Relaxed surfaces of Li2Pt5Al (Pbam)

Miller indices refer to the conventional cell with roughly a = 5.3 Å, b = 10.5 Å, c = 4.0 Å. A slab's termination, or an adsorbate's site, needn't be the most stable one. Unless it was free, the lattice is the bulk crystal's, which may come from another functional.

A (201) slab (10 Al, 20 Li and 50 Pt atoms), relaxed in r2SCAN:
80
Lattice="9.4933 0 0 0 10.6564 0 0 0 23.4516" pbc="T T F"
Li 0.632 1.449 6.909
Li 5.378 3.879 6.909
Pt 3.005 2.593 7.187
Pt 7.751 2.736 7.187
Pt 5.471 1.208 7.283
Pt 0.725 4.12 7.283
Li 0.938 6.821 7.286
Li 5.684 9.163 7.286
Pt 7.907 0.011 7.431
Pt 3.161 5.317 7.431
Al 7.944 5.33 7.381
Pt 8.026 7.863 7.421
Pt 3.28 8.121 7.421
Al 3.198 10.655 7.381
Pt 5.656 6.453 7.524
Pt 0.909 9.531 7.524
Pt 2.141 1.195 9.387
Li 6.913 1.456 9.397
Pt 9.299 2.59 9.381
Pt 4.553 2.738 9.381
Li 2.166 3.872 9.397
Pt 6.888 4.133 9.387
Al 9.377 0.006 9.519
Al 4.631 5.323 9.519
Pt 9.371 5.334 9.57
Pt 4.624 10.651 9.57
Pt 2.336 6.523 9.722
Li 7.117 6.789 9.683
Pt 4.7 7.929 9.671
Pt 9.446 8.056 9.671
Li 2.37 9.195 9.683
Pt 7.083 9.462 9.722
Pt 8.419 1.19 11.564
Li 3.651 1.458 11.554
Pt 6.059 2.602 11.592
Pt 1.312 2.727 11.592
Li 8.398 3.87 11.554
Pt 3.672 4.139 11.564
Pt 1.391 0 11.726
Al 6.138 0 11.726
Al 1.391 5.328 11.726
Pt 6.138 5.328 11.726
Pt 8.604 6.518 11.888
Li 3.878 6.786 11.897
Pt 1.471 7.93 11.86
Pt 6.217 8.055 11.86
Li 8.625 9.198 11.897
Pt 3.857 9.467 11.888
Pt 5.193 1.194 13.73
Pt 0.447 4.134 13.73
Li 0.413 1.461 13.768
Pt 2.83 2.601 13.78
Pt 7.576 2.727 13.78
Li 5.16 3.867 13.768
Pt 7.652 0.006 13.881
Pt 2.906 5.323 13.881
Al 7.645 5.334 13.933
Al 2.899 10.651 13.933
Pt 5.389 6.523 14.065
Li 0.617 6.784 14.054
Pt 7.723 7.919 14.071
Pt 2.977 8.066 14.071
Li 5.364 9.2 14.054
Pt 0.642 9.462 14.065
Pt 1.874 1.125 15.927
Pt 6.62 4.203 15.927
Pt 8.996 2.535 16.031
Pt 4.25 2.793 16.031
Pt 9.116 5.339 16.021
Pt 4.369 10.645 16.021
Al 9.078 0.002 16.071
Al 4.332 5.327 16.071
Li 6.592 1.493 16.166
Li 1.845 3.835 16.166
Pt 2.058 6.536 16.169
Pt 6.805 9.448 16.169
Pt 4.525 7.921 16.264
Pt 9.271 8.064 16.264
Li 6.898 6.778 16.543
Li 2.151 9.207 16.543

A (041) slab (10 Al, 20 Li and 50 Pt atoms), relaxed in r2SCAN:
80
Lattice="5.3471 0 0 0 18.9653 0 0 0 23.2918" pbc="T T F"
Li 4.291 8.407 6.86
Li 3.73 17.889 6.86
Li 1.571 3.816 7.159
Pt 0.187 6.089 7.237
Li 1.102 13.298 7.159
Pt 2.487 15.571 7.237
Pt 2.643 1.335 7.282
Al 5.329 1.387 7.314
Pt 4.227 3.728 7.272
Pt 2.88 6.148 7.326
Pt 0.03 10.818 7.282
Al 2.692 10.87 7.314
Pt 3.794 13.211 7.272
Pt 5.141 15.631 7.326
Pt 1.607 8.572 7.382
Pt 1.067 18.054 7.382
Pt 4.203 0.354 9.339
Pt 3.818 9.837 9.339
Pt 0.261 2.795 9.391
Li 4.253 5.179 9.393
Al 2.684 7.584 9.415
Pt 2.413 12.278 9.391
Li 3.768 14.662 9.393
Al 5.337 17.067 9.415
Li 1.569 0.533 9.539
Pt 2.921 2.921 9.527
Pt 5.324 7.566 9.454
Li 1.104 10.016 9.539
Pt 5.099 12.404 9.527
Pt 2.697 17.049 9.454
Pt 1.547 5.308 9.609
Pt 1.126 14.79 9.609
Li 4.25 1.92 11.542
Li 3.771 11.402 11.542
Pt 0 4.366 11.646
Al 2.674 4.366 11.646
Pt 3.799 6.654 11.555
Pt 2.495 9.067 11.593
Al 0 13.848 11.646
Pt 2.674 13.848 11.646
Pt 4.222 16.137 11.555
Pt 0.179 18.55 11.593
Pt 1.549 2.077 11.736
Pt 5.169 9.147 11.699
Pt 1.125 11.56 11.736
Pt 2.852 18.629 11.699
Li 1.097 6.811 11.75
Li 1.576 16.294 11.75
Pt 3.8 3.423 13.683
Pt 4.221 12.906 13.683
Pt 0.023 1.165 13.838
Pt 2.426 5.81 13.765
Li 3.778 8.198 13.753
Pt 2.65 10.648 13.838
Pt 0.248 15.292 13.765
Li 4.243 17.68 13.753
Al 2.663 1.147 13.877
Li 1.094 3.552 13.899
Pt 5.087 5.936 13.901
Al 0.01 10.63 13.877
Li 1.579 13.034 13.899
Pt 2.934 15.419 13.901
Pt 1.144 8.377 13.953
Pt 1.529 17.86 13.953
Pt 3.74 0.159 15.91
Pt 4.28 9.642 15.91
Pt 2.467 2.583 15.966
Pt 1.12 5.003 16.02
Al 0.018 7.344 15.978
Pt 2.704 7.396 16.01
Pt 0.206 12.065 15.966
Pt 1.553 14.485 16.02
Al 2.655 16.827 15.978
Pt 5.317 16.878 16.01
Pt 5.16 2.643 16.054
Li 3.776 4.915 16.133
Pt 2.86 12.125 16.054
Li 4.245 14.398 16.133
Li 1.056 0.324 16.432
Li 1.617 9.807 16.432

A (031) slab (8 Al, 16 Li and 40 Pt atoms), relaxed in r2SCAN with the first 24 atoms held:
64
Lattice="5.3471 0 0 0 15.8746 0 0 0 24.514" pbc="T T F"
Pt 3.802 10.851 10.378
Li 1.098 11.038 10.585
Pt 0 8.607 10.822
Al 2.674 8.607 10.822
Li 4.249 6.176 11.059
Pt 1.546 6.363 11.266
Pt 0.206 3.856 11.419
Pt 2.88 3.967 11.541
Pt 4.219 1.46 11.694
Li 1.576 1.647 11.901
Al 0 15.091 12.138
Pt 2.674 15.091 12.138
Li 3.771 12.66 12.376
Pt 1.128 12.847 12.582
Pt 2.467 10.34 12.736
Pt 5.141 10.451 12.858
Pt 3.802 7.944 13.011
Li 1.098 8.131 13.217
Pt 0 5.7 13.455
Al 2.674 5.7 13.455
Li 4.249 3.269 13.692
Pt 1.546 3.456 13.899
Pt 0.206 0.949 14.052
Pt 2.88 1.06 14.174
Li 3.717 2.679 7.081
Pt 2.452 0.323 7.543
Pt 1.008 2.653 7.476
Pt 5.102 0.306 7.591
Li 1.088 13.919 7.752
Pt 3.775 13.88 7.915
Li 4.293 9.066 8.155
Pt 0.023 11.502 8.234
Al 2.663 11.564 8.237
Pt 1.614 9.299 8.651
Pt 0.194 6.828 8.821
Pt 2.888 6.897 8.943
Pt 4.261 4.496 9.069
Li 1.591 4.596 9.166
Al 5.267 2.134 9.532
Pt 2.712 2.161 9.51
Li 3.743 15.608 9.791
Pt 1.111 15.773 9.993
Pt 2.394 13.242 10.122
Pt 5.09 13.385 10.257
Pt 4.204 14.44 14.293
Li 1.558 14.597 14.494
Al 0.004 12.201 14.81
Pt 2.651 12.216 14.754
Li 3.79 9.761 14.952
Pt 1.15 9.946 15.127
Pt 2.35 7.363 15.346
Pt 3.707 5.006 15.619
Pt 5.03 7.505 15.598
Al 2.645 2.74 16.046
Pt 5.283 2.816 16.062
Li 1.003 5.245 16.148
Pt 1.503 0.442 16.397
Li 4.206 0.375 16.527
Pt 0.18 13.922 16.681
Pt 2.827 13.999 16.75
Pt 4.246 11.552 16.958
Al 0.028 9.299 17.229
Pt 2.709 9.335 17.215
Li 1.588 11.747 17.431

A (021) slab (8 Al, 16 Li and 40 Pt atoms), relaxed in r2SCAN:
64
Lattice="5.3471 0 0 0 13.2321 0 0 0 26.8545" pbc="T T F"
Li 2.616 3.404 7.449
Pt 0.247 12.338 7.437
Al 2.714 12.449 7.457
Li 4.402 9.793 7.583
Pt 5.203 3.461 8.127
Pt 1.726 10.109 8.051
Pt 4.055 1.093 8.374
Pt 1.415 1.309 8.5
Pt 0.288 7.708 8.635
Pt 2.97 7.77 8.712
Li 1.606 5.487 9.341
Pt 4.249 5.525 9.308
Pt 4.01 11.776 9.481
Li 1.287 12.121 9.715
Pt 2.905 3.036 10.099
Pt 0.158 9.719 10.335
Al 2.819 9.735 10.275
Al 0.295 3.132 10.414
Li 3.983 0.775 10.966
Li 4.407 7.451 11.001
Pt 1.358 1.03 11.242
Pt 1.712 7.612 11.157
Pt 0.369 5.21 11.747
Pt 3.037 5.282 11.775
Pt 2.664 11.831 11.829
Pt 5.335 11.974 11.909
Pt 4.396 2.926 12.582
Pt 3.991 9.537 12.57
Li 1.297 9.75 12.708
Li 1.769 3.154 12.757
Pt 0.204 7.422 13.39
Al 2.865 7.376 13.37
Al 0.191 0.847 13.485
Pt 2.878 0.801 13.465
Li 4.443 5.069 14.098
Li 3.97 11.705 14.147
Pt 1.722 5.296 14.273
Pt 1.317 11.918 14.284
Pt 2.662 9.481 14.945
Pt 5.337 9.625 15.025
Pt 0.363 2.941 15.079
Pt 3.042 3.013 15.107
Pt 4.031 7.193 15.613
Pt 4.386 0.611 15.697
Li 1.733 0.772 15.853
Li 1.309 7.448 15.889
Al 2.969 5.091 16.441
Pt 2.831 11.736 16.519
Al 0.145 11.72 16.579
Pt 0.231 5.187 16.756
Li 3.961 9.334 17.139
Pt 1.336 9.679 17.373
Pt 1.575 2.698 17.546
Li 4.279 2.736 17.514
Pt 0.297 0.453 18.143
Pt 2.962 0.515 18.22
Pt 4.089 6.914 18.354
Pt 1.382 7.13 18.48
Pt 2.529 4.762 18.728
Pt 4.4 11.346 18.803
Li 1.728 11.662 19.272
Li 5.289 4.819 19.406
Al 0.041 9.007 19.397
Pt 2.921 9.117 19.418
